Relaxed point defects in In3GaO6 (R-3)

Each is one defect in a periodic cell, named by the atoms that it adds and removes. Nearby atoms may have rearranged, and its site needn't be the most stable one. Unless it was free, the lattice is the bulk crystal's, which may come from another functional.

One O vacancy (Ga8In24O47, charge +2), loosely relaxed in r2SCAN:
79
Lattice="0 0 -10.5782 -8.94 5.1615 -3.5261 8.94 5.1615 -3.5261" pbc="T T T"
O 0.588 8.877 -16.396
In -1.377 8.569 -15.437
O 5.188 6.185 -14.796
O 2.748 7.937 -14.818
O -5.177 4.159 -13.367
O 3.771 4.163 -13.36
O -0.984 8.998 -13.355
O 0.571 3.721 -12.904
O -1.56 5.353 -12.927
O 7.418 5.361 -12.868
In -3.681 5.688 -12.779
O 0.937 6.373 -12.85
In 2.297 8.031 -12.761
In 5.282 5.659 -12.734
Ga -4.487 2.595 -12.29
Ga 0.086 10.174 -12.19
In -1.395 3.446 -11.939
In -6.747 4.828 -11.91
In 2.182 4.818 -11.901
In -0.82 7.175 -11.906
O -5.421 6.518 -11.786
O 3.535 6.503 -11.779
O -2.916 7.55 -11.838
O 2.746 2.758 -11.329
O -3.461 3.994 -11.298
O 5.508 3.961 -11.305
O 0.738 8.673 -11.263
Ga 4.453 7.749 -10.563
O -1.019 3.83 -9.896
O 1.688 4.918 -9.798
O -7.266 4.988 -9.831
O -0.693 6.729 -9.835
O 0.97 1.209 -9.377
In 2.311 2.882 -9.255
O -3.875 6.333 -9.347
O 5.084 6.33 -9.325
O 2.939 7.926 -9.303
In -3.1 4.338 -9.234
In 5.863 4.332 -9.248
In 0.826 8.201 -9.192
Ga -0.021 5.161 -8.801
In -0.826 2.107 -8.679
In -5.833 6.015 -8.428
In 3.094 5.99 -8.367
In -2.277 7.427 -8.396
O -5.053 4.001 -8.304
O 3.892 4.014 -8.302
O -0.938 9.099 -8.311
O -2.87 2.368 -8.224
O 7.305 5.52 -7.888
O -1.722 5.34 -7.794
O 1.013 6.485 -7.752
O 0.573 3.422 -7.732
Ga 4.496 2.599 -7.061
Ga 0.02 10.286 -7.076
O -5.54 6.367 -6.361
O 3.467 6.359 -6.296
O -2.762 7.569 -6.33
O 5.456 3.848 -5.862
O 2.981 2.825 -5.799
O -3.562 3.845 -5.816
In 0.918 3.2 -5.68
In -2.212 5.507 -5.738
In 6.768 5.508 -5.709
In 1.393 6.904 -5.699
O -0.942 3.84 -4.872
In -5.32 4.673 -4.861
In 3.71 4.674 -4.843
O -7.425 4.954 -4.813
O -0.6 6.563 -4.768
In -2.443 2.359 -4.739
O 1.558 4.985 -4.727
O 0.938 1.437 -4.381
O -3.8 6.174 -4.28
Ga -0.003 5.16 -3.534
O -2.784 2.396 -2.725
In 1.362 1.744 -2.221
Ga 4.458 2.586 -1.778
O -0.588 1.45 -1.217

One O vacancy (Ga8In24O47, charge +1, atomic moments summing to 0.6 μB), relaxed in r2SCAN:
79
Lattice="0 0 -10.5782 -8.94 5.1615 -3.5261 8.94 5.1615 -3.5261" pbc="T T T"
O 0.587 8.88 -16.403
In -1.377 8.584 -15.445
O 2.75 7.935 -14.831
O -5.174 4.161 -13.368
O 3.775 4.164 -13.368
O -0.99 8.975 -13.361
O 0.575 3.722 -12.891
O -1.551 5.349 -12.896
O 7.413 5.372 -12.864
O 0.939 6.379 -12.865
In -3.671 5.681 -12.771
In 2.295 8.04 -12.769
In 5.286 5.673 -12.748
Ga -4.481 2.592 -12.313
Ga 0.071 10.203 -12.236
In -1.387 3.431 -11.904
In -6.754 4.834 -11.919
In 2.187 4.823 -11.915
In -0.816 7.186 -11.912
O -5.419 6.517 -11.798
O 3.526 6.506 -11.794
O -2.921 7.55 -11.837
O 2.75 2.76 -11.328
O -3.458 3.984 -11.298
O 5.5 3.967 -11.31
O 0.725 8.695 -11.277
Ga 4.449 7.748 -10.565
O -1.012 3.762 -9.84
O -7.25 4.98 -9.836
O 1.698 4.95 -9.83
O -0.696 6.727 -9.843
O 0.958 1.221 -9.363
O -3.87 6.321 -9.353
In 2.295 2.894 -9.258
In 5.859 4.334 -9.253
O 5.068 6.326 -9.324
O 2.933 7.936 -9.314
In -3.089 4.319 -9.228
In 0.818 8.222 -9.201
Ga -0.014 5.157 -8.816
In -0.806 2.07 -8.431
In -5.831 6.012 -8.421
In 3.085 5.992 -8.378
In -2.277 7.422 -8.399
O -5.061 4.007 -8.3
O 3.89 4.013 -8.305
O -0.945 9.099 -8.304
O -2.916 2.369 -8.241
O 7.291 5.476 -7.868
O 0.674 3.526 -7.757
O -1.717 5.346 -7.792
O 1.009 6.513 -7.767
Ga 4.488 2.593 -7.063
Ga 0.005 10.315 -7.064
O -5.524 6.366 -6.351
O 3.459 6.356 -6.308
O -2.763 7.568 -6.329
O 5.446 3.837 -5.856
O 2.972 2.81 -5.8
O -3.559 3.841 -5.816
In 0.878 3.156 -5.705
In -2.209 5.505 -5.733
In 6.761 5.504 -5.718
In 1.385 6.898 -5.704
In -5.312 4.668 -4.861
In 3.691 4.665 -4.856
In -2.386 2.332 -4.787
O -0.945 3.879 -4.839
O -7.421 4.957 -4.795
O -0.601 6.576 -4.762
O 1.545 4.966 -4.744
O 0.955 1.419 -4.351
O -3.793 6.176 -4.271
O 5.178 6.178 -4.239
Ga -0.006 5.156 -3.531
O -2.777 2.401 -2.753
In 1.366 1.741 -2.215
Ga 4.462 2.588 -1.774
O -0.589 1.439 -1.241

One Ga vacancy (Ga7In24O48, charge -3), relaxed in r2SCAN:
79
Lattice="0 0 -10.5782 -8.94 5.1615 -3.5261 8.94 5.1615 -3.5261" pbc="T T T"
O 0.632 8.768 -16.297
In -1.324 8.65 -15.559
O 2.822 7.924 -14.805
O -5.152 4.144 -13.377
O 3.776 4.177 -13.378
O -1 8.925 -13.39
O 0.636 3.76 -12.888
O -1.53 5.379 -12.861
O 0.958 6.408 -12.885
O 7.279 5.392 -12.771
In -3.658 5.667 -12.759
In 2.273 8.108 -12.777
In 5.263 5.686 -12.74
In -6.829 4.851 -12.032
In -1.384 3.447 -11.944
In 2.203 4.827 -11.925
In -0.781 7.248 -11.906
O -5.364 6.491 -11.795
O 3.518 6.525 -11.821
O -2.91 7.535 -11.799
O 2.775 2.772 -11.306
O 5.453 3.916 -11.28
O -3.434 3.98 -11.305
O 0.711 8.757 -11.293
Ga -4.469 7.742 -10.579
O -1.013 3.789 -9.852
O -7.227 4.994 -9.864
O 1.731 4.965 -9.853
O -0.665 6.68 -9.877
O 5.072 6.288 -9.359
O 2.94 7.892 -9.361
In 5.888 4.301 -9.252
O -3.893 6.308 -9.335
O 1.033 1.324 -9.246
In 2.295 2.922 -9.215
In -3.078 4.32 -9.232
In 0.786 8.339 -9.124
Ga 0.001 5.161 -8.816
In -0.784 1.983 -8.508
In -5.885 6.022 -8.38
In 3.08 6.002 -8.399
In -2.294 7.399 -8.417
O -1.031 8.998 -8.384
O -2.938 2.43 -8.27
O -5.069 4.034 -8.272
O 3.895 4.014 -8.296
O 0.667 3.643 -7.755
O 7.23 5.328 -7.766
O -1.729 5.357 -7.778
O 1.015 6.533 -7.78
Ga -4.469 2.58 -7.053
O -5.452 6.407 -6.351
O -0.709 1.565 -6.338
O 3.436 6.342 -6.327
O -2.774 7.55 -6.325
O 2.912 2.787 -5.832
O -3.516 3.797 -5.81
O 5.367 3.832 -5.836
In 0.783 3.074 -5.726
In -2.201 5.495 -5.707
In 1.386 6.875 -5.688
In 6.832 5.472 -5.598
Ga 0.001 0 -5.289
In -2.271 2.214 -4.854
In -5.262 4.636 -4.891
In 3.66 4.655 -4.872
O -7.277 4.93 -4.861
O 1.531 4.943 -4.771
O -0.957 3.914 -4.746
O -0.634 6.562 -4.744
O -3.775 6.145 -4.253
O 5.154 6.178 -4.254
O 1.002 1.398 -4.241
Ga 0.001 5.161 -3.527
O -2.821 2.399 -2.826
In 1.325 1.672 -2.072
Ga -4.469 2.58 -1.763
Ga 4.471 2.58 -1.763
O -0.63 1.554 -1.334

One Ga vacancy (Ga7In24O48, charge -2, atomic moments summing to 0.9 μB), relaxed in r2SCAN:
79
Lattice="0 0 -10.5782 -8.94 5.1615 -3.5261 8.94 5.1615 -3.5261" pbc="T T T"
O 0.624 8.784 -16.323
In -1.339 8.644 -15.54
O 2.795 7.925 -14.818
O -5.15 4.143 -13.377
O 3.773 4.172 -13.377
O -1.003 8.927 -13.388
O 0.621 3.747 -12.882
O -1.531 5.381 -12.864
O 0.955 6.4 -12.881
O 7.283 5.39 -12.771
In -3.659 5.671 -12.761
In 2.27 8.102 -12.773
In 5.256 5.687 -12.742
In -6.814 4.847 -12.018
In -1.385 3.455 -11.934
In 2.199 4.828 -11.925
In -0.788 7.247 -11.909
O -5.383 6.499 -11.803
O 3.513 6.525 -11.819
O -2.919 7.533 -11.803
O 2.774 2.772 -11.308
O 5.458 3.927 -11.284
O -3.443 3.98 -11.306
O 0.707 8.755 -11.295
Ga -4.469 7.742 -10.579
O -7.229 4.99 -9.867
O 1.726 4.97 -9.853
O -0.675 6.702 -9.865
O -1.014 3.792 -9.85
O 5.071 6.293 -9.355
O 2.942 7.901 -9.355
O 1.02 1.314 -9.264
O -3.893 6.306 -9.339
In 2.298 2.929 -9.223
In -3.084 4.319 -9.232
In 5.884 4.305 -9.247
In 0.799 8.329 -9.142
Ga -8.939 5.161 -8.816
Ga 0.001 5.161 -8.816
In -0.797 1.993 -8.489
In -5.882 6.017 -8.384
In 3.086 6.003 -8.4
In -2.297 7.393 -8.408
O -1.018 9.008 -8.366
O -2.94 2.421 -8.277
O -5.069 4.029 -8.277
O 3.895 4.016 -8.292
O 0.676 3.621 -7.766
O 7.231 5.332 -7.764
O -1.724 5.352 -7.778
O 1.016 6.53 -7.781
Ga -4.469 2.58 -7.053
O -0.706 1.567 -6.336
O 3.444 6.342 -6.326
O -5.456 6.395 -6.348
O -2.772 7.55 -6.324
O 2.921 2.789 -5.828
O -3.511 3.797 -5.812
O 5.385 3.823 -5.829
In 0.789 3.074 -5.723
In -2.197 5.494 -5.706
In 1.387 6.867 -5.698
In 6.816 5.476 -5.613
Ga -4.469 7.742 -5.29
In -2.268 2.22 -4.858
In -5.254 4.635 -4.889
In 3.661 4.651 -4.871
O -7.281 4.932 -4.861
O -0.953 3.922 -4.751
O 1.533 4.941 -4.768
O -0.619 6.575 -4.75
O -3.771 6.151 -4.254
O 5.152 6.179 -4.254
O 1.005 1.395 -4.243
Ga 0.001 5.161 -3.527
O -2.794 2.398 -2.813
In 1.341 1.678 -2.092
Ga -4.469 2.58 -1.763
O -0.623 1.539 -1.309

One In vacancy (Ga8In23O48, charge -3), loosely relaxed in r2SCAN:
79
Lattice="0 0 -10.5782 -8.94 5.1615 -3.5261 8.94 5.1615 -3.5261" pbc="T T T"
O 0.591 8.86 -16.403
In -1.385 8.602 -15.453
O 2.746 7.915 -14.848
O -5.167 4.139 -13.373
O 3.801 4.173 -13.366
O -1.024 8.896 -13.363
O 7.307 5.164 -13.035
O 0.605 3.736 -12.88
O -1.544 5.369 -12.9
O 0.94 6.391 -12.891
In 2.284 8.08 -12.773
In -3.668 5.659 -12.734
In 5.368 5.757 -12.733
Ga 4.472 2.596 -12.32
In -1.374 3.435 -11.907
In -6.785 4.844 -11.93
In 2.213 4.835 -11.936
In -0.808 7.212 -11.912
O -5.405 6.498 -11.787
O 3.5 6.52 -11.84
O -2.929 7.514 -11.798
O 2.754 2.776 -11.306
O -3.471 3.944 -11.306
O 5.466 3.964 -11.283
O 0.71 8.748 -11.326
Ga -4.481 7.721 -10.572
Ga 4.472 7.739 -10.582
Ga -0.042 0.079 -10.513
O -0.999 4.018 -9.969
O 1.734 5.027 -9.901
O -7.219 4.966 -9.847
O -0.685 6.796 -9.843
O 1.054 1.16 -9.414
O -3.847 6.278 -9.333
O 5.025 6.293 -9.309
O 2.936 7.949 -9.346
In 2.16 2.893 -9.212
In -2.98 4.234 -9.189
In 5.846 4.306 -9.228
In 0.81 8.293 -9.241
Ga 0.013 5.152 -8.817
In -5.837 6.002 -8.388
In 3.046 5.96 -8.402
In -2.26 7.415 -8.382
O -5.075 4.033 -8.28
O 3.884 3.976 -8.315
O -0.945 9.111 -8.321
O -2.992 2.378 -8.23
O 1.015 6.629 -7.808
O 0.962 3.863 -7.731
O 7.196 5.271 -7.738
O -1.674 5.382 -7.749
O 3.447 6.335 -6.335
O -5.465 6.358 -6.305
O -2.789 7.513 -6.309
O -0.7 1.535 -6.203
O 2.929 2.765 -5.804
In 0.747 3.041 -5.848
O -3.538 3.812 -5.778
O 5.391 3.795 -5.797
In -2.205 5.477 -5.699
In 6.732 5.488 -5.682
In 1.369 6.884 -5.734
Ga -0.009 0.01 -5.289
Ga 4.466 7.735 -5.299
In -2.25 2.216 -4.91
In -5.294 4.644 -4.857
In 3.632 4.634 -4.856
O -0.948 3.941 -4.766
O 1.525 4.942 -4.783
O -7.408 4.959 -4.778
O -0.598 6.594 -4.763
O 5.135 6.175 -4.274
O 1.058 1.37 -4.224
O -3.788 6.169 -4.224
Ga 0.007 5.143 -3.547
O -2.755 2.395 -2.819
In 1.39 1.738 -2.173
O -0.591 1.452 -1.268

One In vacancy (Ga8In23O48, charge -2, atomic moments summing to 0.9 μB), loosely relaxed in r2SCAN:
79
Lattice="0 0 -10.5782 -8.94 5.1615 -3.5261 8.94 5.1615 -3.5261" pbc="T T T"
O 0.589 8.87 -16.398
In -1.382 8.595 -15.451
O 2.747 7.916 -14.843
O -5.168 4.14 -13.37
O 3.786 4.163 -13.366
O -1.02 8.903 -13.364
O 7.321 5.198 -13.018
O 0.603 3.731 -12.885
O -1.543 5.368 -12.899
O 0.948 6.387 -12.885
In 5.34 5.713 -12.751
In 2.289 8.07 -12.77
In -3.668 5.661 -12.74
Ga 4.465 2.586 -12.323
Ga -0.001 10.314 -12.339
In -1.373 3.435 -11.909
In -6.777 4.839 -11.924
In 2.205 4.828 -11.929
In -0.807 7.208 -11.911
O -5.415 6.502 -11.801
O 3.52 6.516 -11.832
O -2.929 7.515 -11.804
O 2.747 2.764 -11.304
O -3.467 3.946 -11.303
O 5.472 3.962 -11.29
O 0.715 8.742 -11.319
Ga -4.481 7.726 -10.582
Ga 4.467 7.733 -10.563
Ga -0.03 0.074 -10.527
O -0.992 4.012 -9.962
O 1.737 5.031 -9.896
O -7.213 4.96 -9.838
O -0.688 6.793 -9.839
O 1.016 1.17 -9.38
O -3.855 6.283 -9.341
O 5.036 6.296 -9.311
O 2.933 7.953 -9.342
In 2.165 2.903 -9.211
In -2.975 4.262 -9.205
In 5.845 4.304 -9.228
In 0.807 8.29 -9.233
Ga 0.017 5.162 -8.808
In -5.831 5.997 -8.4
In 3.052 5.967 -8.396
In -2.269 7.417 -8.383
O -5.036 4.013 -8.293
O 3.884 3.983 -8.316
O -0.952 9.113 -8.303
O -2.986 2.359 -8.25
O 7.21 5.292 -7.751
O -1.683 5.381 -7.754
O 1.015 6.625 -7.804
O 0.937 3.844 -7.738
O -5.481 6.349 -6.317
O 3.448 6.339 -6.331
O -2.788 7.525 -6.311
O -0.702 1.549 -6.203
O 2.932 2.764 -5.807
In 0.766 3.071 -5.839
O -3.535 3.811 -5.79
O 5.396 3.797 -5.807
In -2.2 5.482 -5.703
In 6.732 5.489 -5.686
In 1.371 6.888 -5.731
Ga 4.463 7.735 -5.293
In -2.268 2.231 -4.884
In -5.295 4.642 -4.853
In 3.635 4.633 -4.864
O -0.948 3.935 -4.768
O 1.528 4.945 -4.779
O -7.412 4.963 -4.767
O -0.594 6.593 -4.762
O 1.04 1.379 -4.252
O 5.135 6.169 -4.27
O -3.789 6.163 -4.237
Ga 0.008 5.144 -3.546
O -2.757 2.394 -2.805
In 1.383 1.738 -2.185
O -0.59 1.45 -1.268

One interstitial O atom (Ga8In24O49, charge -2), loosely relaxed in r2SCAN:
81
Lattice="0 0 -10.5782 -8.94 5.1615 -3.5261 8.94 5.1615 -3.5261" pbc="T T T"
In -1.247 8.751 -15.407
O -3.771 6.193 -14.793
O 2.681 7.933 -14.848
Ga -0.002 5.219 -14.071
O -5.214 4.188 -13.353
O 3.79 4.169 -13.393
O 7.329 5.359 -13.185
O -1.165 8.72 -13.226
O 0.599 3.751 -12.85
O -1.558 5.358 -12.823
In 5.291 5.693 -12.806
O 0.964 6.381 -12.834
In -3.709 5.667 -12.711
In 2.312 8.081 -12.728
Ga -4.536 2.619 -12.329
Ga 4.534 2.621 -12.328
In -1.393 3.411 -11.905
In 2.218 4.835 -11.93
In -6.953 4.87 -11.88
In -0.837 7.19 -11.86
O -5.501 6.508 -11.785
O 3.541 6.514 -11.808
O -3.009 7.474 -11.732
O 2.822 2.803 -11.342
O -3.476 3.964 -11.267
O 5.529 4.037 -11.322
O 0.702 8.725 -11.342
O 1.714 4.958 -9.868
O -1.019 3.716 -9.827
O -0.696 6.666 -9.83
O 0.975 1.297 -9.659
O -6.965 4.957 -9.701
In 2.282 2.896 -9.28
O -3.859 6.298 -9.297
O 5.042 6.301 -9.308
O 2.947 7.932 -9.322
In 0.831 8.229 -9.289
In -3.051 4.279 -9.185
In 5.841 4.284 -9.201
Ga 0.002 5.087 -8.802
In -0.741 1.868 -8.355
In 3.077 5.986 -8.405
In -2.256 7.413 -8.378
O -0.941 9.082 -8.448
O -2.884 2.307 -8.261
O 3.869 4.002 -8.284
In -5.806 6.006 -8.334
O -4.966 3.983 -8.205
O 0.73 3.517 -7.796
O 7.201 5.355 -7.815
O 1.015 6.478 -7.816
O -1.693 5.332 -7.74
O 0 0.002 -7.576
Ga -4.422 2.558 -7.018
Ga 4.423 2.555 -7.018
O -5.425 6.389 -6.303
O 3.435 6.362 -6.342
O -2.707 7.585 -6.301
O -0.81 1.814 -6.174
O 0.636 8.832 -6.132
O 2.933 2.809 -5.78
O -3.523 3.835 -5.77
O 5.393 3.807 -5.796
In 6.71 5.491 -5.762
In 1.366 6.9 -5.754
In 0.787 3.125 -5.675
In -2.178 5.544 -5.659
Ga 0 0.002 -5.552
In -5.291 4.665 -4.852
In 3.644 4.668 -4.878
O -7.394 4.968 -4.923
In -2.297 2.294 -4.807
O 1.529 4.974 -4.758
O -0.964 4.033 -4.678
O -0.555 6.676 -4.734
O 1.034 1.408 -4.291
O 5.102 6.207 -4.29
O -2.819 2.434 -2.777
In 1.398 1.768 -2.237
O -0.605 1.437 -1.396
Ga 0 0 -0.162

One interstitial O atom (Ga8In24O49, charge -1, atomic moments summing to 0.9 μB), loosely relaxed in r2SCAN:
81
Lattice="0 0 -10.5782 -8.94 5.1615 -3.5261 8.94 5.1615 -3.5261" pbc="T T T"
Ga -4.416 7.771 -15.862
In -1.297 8.685 -15.436
O 2.694 7.953 -14.846
Ga 0.001 5.195 -14.082
O -5.198 4.184 -13.365
O 3.79 4.169 -13.381
O -1.073 8.842 -13.243
O 7.339 5.368 -13.143
O 0.599 3.754 -12.848
O -1.55 5.364 -12.845
In 5.282 5.694 -12.793
O 0.955 6.393 -12.845
In -3.691 5.672 -12.733
In 2.286 8.084 -12.741
Ga -4.518 2.615 -12.336
In -1.392 3.418 -11.917
In 2.211 4.844 -11.922
In -6.867 4.857 -11.922
In -0.83 7.203 -11.88
O -5.476 6.507 -11.785
O 3.534 6.522 -11.811
O -2.981 7.501 -11.771
O 2.823 2.805 -11.329
O -3.471 3.972 -11.285
O 5.541 4.017 -11.319
O 0.706 8.723 -11.287
O 1.715 4.961 -9.855
O -1.024 3.733 -9.838
O -0.699 6.68 -9.838
O -7.129 4.975 -9.72
O 0.981 1.296 -9.64
In 2.289 2.905 -9.267
O -3.871 6.301 -9.315
O 5.056 6.3 -9.318
O 2.951 7.93 -9.322
In -3.068 4.293 -9.206
In 5.855 4.3 -9.212
In 0.829 8.216 -9.241
Ga -0.003 5.105 -8.811
Ga 8.936 5.161 -8.786
In -0.769 1.952 -8.391
In -5.828 6.005 -8.353
In 3.088 5.99 -8.395
In -2.265 7.411 -8.388
O -0.95 9.085 -8.419
O -2.898 2.331 -8.261
O 3.878 4.004 -8.284
O -5.01 3.994 -8.248
O 0.011 0.01 -7.777
O 0.706 3.52 -7.792
O -1.703 5.333 -7.757
O 7.198 5.35 -7.762
O 1.016 6.482 -7.803
Ga -4.442 2.567 -7.028
Ga 4.44 2.564 -7.026
O -5.435 6.381 -6.312
O 3.439 6.36 -6.328
O -2.717 7.575 -6.311
O -0.748 1.669 -6.191
O 0.623 8.831 -6.101
O 2.926 2.794 -5.79
O -3.52 3.825 -5.794
O 5.39 3.805 -5.797
In 0.796 3.099 -5.685
In -2.182 5.525 -5.679
In 6.698 5.499 -5.717
In 1.371 6.891 -5.741
In -5.284 4.661 -4.865
In 3.642 4.655 -4.868
O -7.392 4.961 -4.895
In -2.289 2.279 -4.829
O 1.528 4.963 -4.761
O -0.954 3.992 -4.72
O -0.566 6.651 -4.735
O 5.108 6.204 -4.277
O 1.031 1.411 -4.231
O -3.765 6.184 -4.232
O -2.809 2.43 -2.789
In 1.411 1.775 -2.184
O -0.603 1.442 -1.369
Ga -0.001 0.001 -0.149

One interstitial Ga atom (Ga9In24O48, charge +3), loosely relaxed in r2SCAN:
81
Lattice="0 0 -10.5782 -8.94 5.1615 -3.5261 8.94 5.1615 -3.5261" pbc="T T T"
O 0.573 8.969 -16.107
In -1.624 8.317 -15.533
O 2.835 7.913 -14.849
O -0.974 9.045 -13.518
O 3.736 4.14 -13.356
O 0.58 3.714 -12.888
O -1.502 5.378 -12.921
In -3.576 5.71 -12.857
O 0.934 6.406 -12.916
In 2.276 8.045 -12.797
In 5.258 5.658 -12.725
O 7.478 5.343 -12.584
In -1.378 3.442 -11.962
In -6.396 4.76 -12.007
In 2.165 4.837 -11.909
O -5.342 6.54 -11.907
In -0.781 7.188 -11.905
O -2.865 7.578 -11.875
O 3.508 6.519 -11.817
O -3.466 3.995 -11.378
O 2.694 2.745 -11.264
O 5.43 3.913 -11.325
O 0.703 8.738 -11.293
Ga 8.934 5.163 -11.126
Ga 4.433 7.758 -10.616
Ga -0.003 0.002 -10.484
O -7.356 4.963 -9.987
O -1.019 3.922 -9.94
O 1.717 5.021 -9.831
O -0.681 6.821 -9.824
O -3.905 6.335 -9.396
O 5.079 6.313 -9.387
O 2.926 7.966 -9.361
In 5.829 4.332 -9.271
In -3.156 4.372 -9.332
In 2.269 2.943 -9.199
In 0.822 8.287 -9.173
O 0.885 1.177 -9.057
Ga 0.02 5.264 -8.831
In -0.925 2.414 -8.479
O -2.994 2.43 -8.382
In 3.104 6.031 -8.382
In -5.831 6.057 -8.377
In -2.292 7.41 -8.437
O 3.891 4.028 -8.293
O -5.131 4.056 -8.348
O -0.952 9.097 -8.149
O -1.726 5.322 -7.852
O 0.674 3.667 -7.798
O 7.219 5.348 -7.769
O 1.029 6.619 -7.738
Ga 4.501 2.607 -7.093
O -0.624 1.483 -6.465
O -2.885 7.481 -6.415
O -5.565 6.325 -6.297
O 3.487 6.331 -6.304
O 2.928 2.772 -5.862
O -3.533 3.776 -5.871
O 5.434 3.809 -5.839
In -2.207 5.405 -5.806
In 0.837 3.113 -5.745
In 1.413 6.889 -5.672
In 6.766 5.47 -5.65
Ga 4.546 7.678 -5.304
Ga 0.006 0.003 -4.979
In -2.325 2.246 -4.853
In -5.27 4.635 -4.908
In 3.671 4.623 -4.856
O -0.605 6.516 -4.857
O -0.945 3.854 -4.822
O 1.543 4.942 -4.766
O -7.402 4.952 -4.622
O -3.747 6.169 -4.326
O 1.026 1.406 -4.24
O 5.217 6.125 -4.212
Ga 0.007 5.123 -3.565
O -5.036 4.087 -2.886
O -2.695 2.343 -2.774
In 1.354 1.731 -2.12
Ga 4.373 2.549 -1.778
O -0.587 1.438 -1.099

One interstitial Ga atom (Ga9In24O48, charge +1), loosely relaxed in r2SCAN:
81
Lattice="0 0 -10.5782 -8.94 5.1615 -3.5261 8.94 5.1615 -3.5261" pbc="T T T"
O 0.597 8.926 -16.483
In -1.483 8.792 -15.846
O 2.741 7.959 -14.833
O -0.891 9.234 -13.808
Ga -0.52 7.395 -13.69
O -5.159 4.139 -13.368
O 3.749 4.176 -13.375
O 1.059 6.373 -13.161
O 7.351 5.557 -13.066
O -1.513 5.206 -12.901
O 0.672 3.695 -12.76
In 5.209 5.772 -12.794
In -3.667 5.63 -12.748
In 2.321 8.105 -12.718
Ga 4.451 2.597 -12.319
In -1.409 3.355 -11.871
In -6.777 4.84 -11.91
In 2.238 4.835 -11.869
O -5.446 6.49 -11.818
O 3.481 6.544 -11.769
O -3.037 7.529 -11.814
O 5.478 4.031 -11.372
In -1.003 7.074 -11.42
O 2.797 2.761 -11.289
O -3.462 3.941 -11.286
O 0.686 8.715 -11.278
O -1.03 3.78 -9.808
O -7.194 4.987 -9.807
O 1.68 4.993 -9.836
O -0.712 6.708 -9.532
O 0.93 1.251 -9.352
O -3.865 6.293 -9.354
In 5.861 4.295 -9.308
O 5.065 6.283 -9.337
O 2.944 7.943 -9.291
In 2.28 2.904 -9.246
In -3.086 4.305 -9.2
In 0.85 8.276 -9.154
Ga -8.9 5.177 -8.805
Ga 0.012 5.113 -8.674
In -0.833 2.069 -8.378
In -5.823 6.007 -8.376
In 3.1 5.988 -8.379
O 3.873 4.011 -8.314
In -2.354 7.413 -8.336
O -0.957 9.103 -8.256
O -2.957 2.369 -8.244
O -5.037 4.025 -8.227
O 7.246 5.233 -7.857
O 0.725 3.554 -7.788
O -1.735 5.284 -7.681
O 1.051 6.526 -7.727
Ga 4.423 2.58 -7.065
Ga -4.464 2.583 -6.996
O -0.69 1.605 -6.306
O 3.467 6.336 -6.307
O -5.448 6.353 -6.31
O -2.826 7.555 -6.335
O 2.954 2.775 -5.807
In 0.838 3.052 -5.758
O -3.52 3.777 -5.753
O 5.412 3.799 -5.821
In -2.223 5.462 -5.654
In 6.746 5.457 -5.746
In 1.436 6.92 -5.705
Ga 4.469 7.73 -5.298
In -2.267 2.209 -4.868
In 3.653 4.645 -4.869
O -0.935 3.922 -4.776
In -5.259 4.644 -4.84
O 1.501 4.916 -4.842
O -7.366 4.979 -4.77
O -0.628 6.734 -4.823
O 1.026 1.406 -4.256
O 5.143 6.176 -4.274
O -3.739 6.186 -4.235
Ga 0.108 4.86 -3.508
O -2.757 2.327 -2.812
In 1.442 1.728 -2.206
O -0.554 1.426 -1.347
Ga 0.047 0.098 -0.068

One interstitial Ga atom (Ga9In24O48, charge +2, atomic moments summing to 0.8 μB), loosely relaxed in r2SCAN:
81
Lattice="0 0 -10.5782 -8.94 5.1615 -3.5261 8.94 5.1615 -3.5261" pbc="T T T"
O 0.6 8.937 -16.434
In -1.487 8.794 -15.885
O -3.717 6.2 -14.804
O 2.766 7.942 -14.811
Ga -0.868 7.135 -13.833
O -1.006 8.967 -13.667
O -5.176 4.145 -13.353
O 3.725 4.186 -13.374
O -1.508 5.451 -13.011
O 7.363 5.563 -13.047
O 0.795 6.489 -13.014
In 5.205 5.779 -12.798
O 0.624 3.729 -12.71
In -3.702 5.654 -12.745
In 2.266 8.112 -12.736
Ga 4.455 2.601 -12.332
In -1.391 3.361 -11.87
In -6.764 4.848 -11.888
In 2.25 4.819 -11.83
O -5.411 6.512 -11.787
O 3.436 6.554 -11.806
O -2.872 7.525 -11.846
O 5.489 4.042 -11.402
In -0.845 7.106 -11.412
O 2.795 2.755 -11.286
O -3.404 3.983 -11.331
O 0.612 8.692 -11.261
Ga 0.063 0.113 -10.616
O -1.01 3.798 -9.828
O -7.248 4.974 -9.802
O 1.7 4.981 -9.807
O -0.653 6.722 -9.517
O -3.852 6.301 -9.379
O 5.051 6.292 -9.369
O 0.946 1.252 -9.313
In 5.848 4.311 -9.317
O 2.937 7.949 -9.303
In 2.289 2.901 -9.224
In -3.09 4.309 -9.224
In 0.863 8.279 -9.083
Ga -8.928 5.164 -8.781
Ga 0.026 5.113 -8.666
In -0.838 2.083 -8.375
In -5.816 6.016 -8.379
In 3.121 5.99 -8.373
O -2.971 2.383 -8.262
O -5.059 4.03 -8.264
O 3.921 3.989 -8.316
In -2.332 7.411 -8.347
O -0.95 9.101 -8.201
O 0.716 3.549 -7.769
O 7.229 5.26 -7.841
O -1.741 5.284 -7.732
O 1.082 6.511 -7.705
Ga 4.48 2.589 -7.056
Ga -4.492 2.597 -7.024
O -2.849 7.538 -6.352
O -0.7 1.537 -6.317
O -5.448 6.345 -6.304
O 3.501 6.341 -6.308
O 2.965 2.785 -5.802
In 0.85 3.024 -5.758
O -3.53 3.772 -5.762
O 5.444 3.797 -5.832
In -2.25 5.436 -5.725
In 6.77 5.469 -5.731
In 1.469 6.939 -5.705
O -0.628 6.677 -4.982
In -2.278 2.204 -4.878
In 3.688 4.642 -4.875
O -0.917 3.899 -4.785
In -5.257 4.645 -4.835
O 1.545 4.945 -4.793
O -7.359 4.983 -4.743
O 5.176 6.181 -4.283
O 1.03 1.402 -4.243
Ga 0.156 4.818 -3.539
O -2.717 2.389 -2.808
In 1.447 1.728 -2.192
Ga -4.447 2.578 -1.778
O -0.536 1.429 -1.338
